Relaxed crystal structures

Cu2ZnSnTe2Se2 (P1), relaxed in r2SCAN:
{"group": "P1", "cell": {"a": 5.907, "b": 5.908, "c": 7.243, "alpha": 65.63, "beta": 66.03, "gamma": 90.02}, "sites": [["Cu", "1a", 0.022, 0, 0], ["Cu", "1a", 0.7503, 0.2255, 0.5003], ["Zn", "1a", 0.2487, 0.7765, 0.4994], ["Sn", "1a", 0.4782, 0.5024, -0.0004], ["Te", "1a", 0.6386, 0.628, 0.264], ["Te", "1a", 0.891, 0.3621, 0.7375], ["Se", "1a", 0.102, 0.1117, 0.2576], ["Se", "1a", 0.3693, 0.9003, 0.74]]}
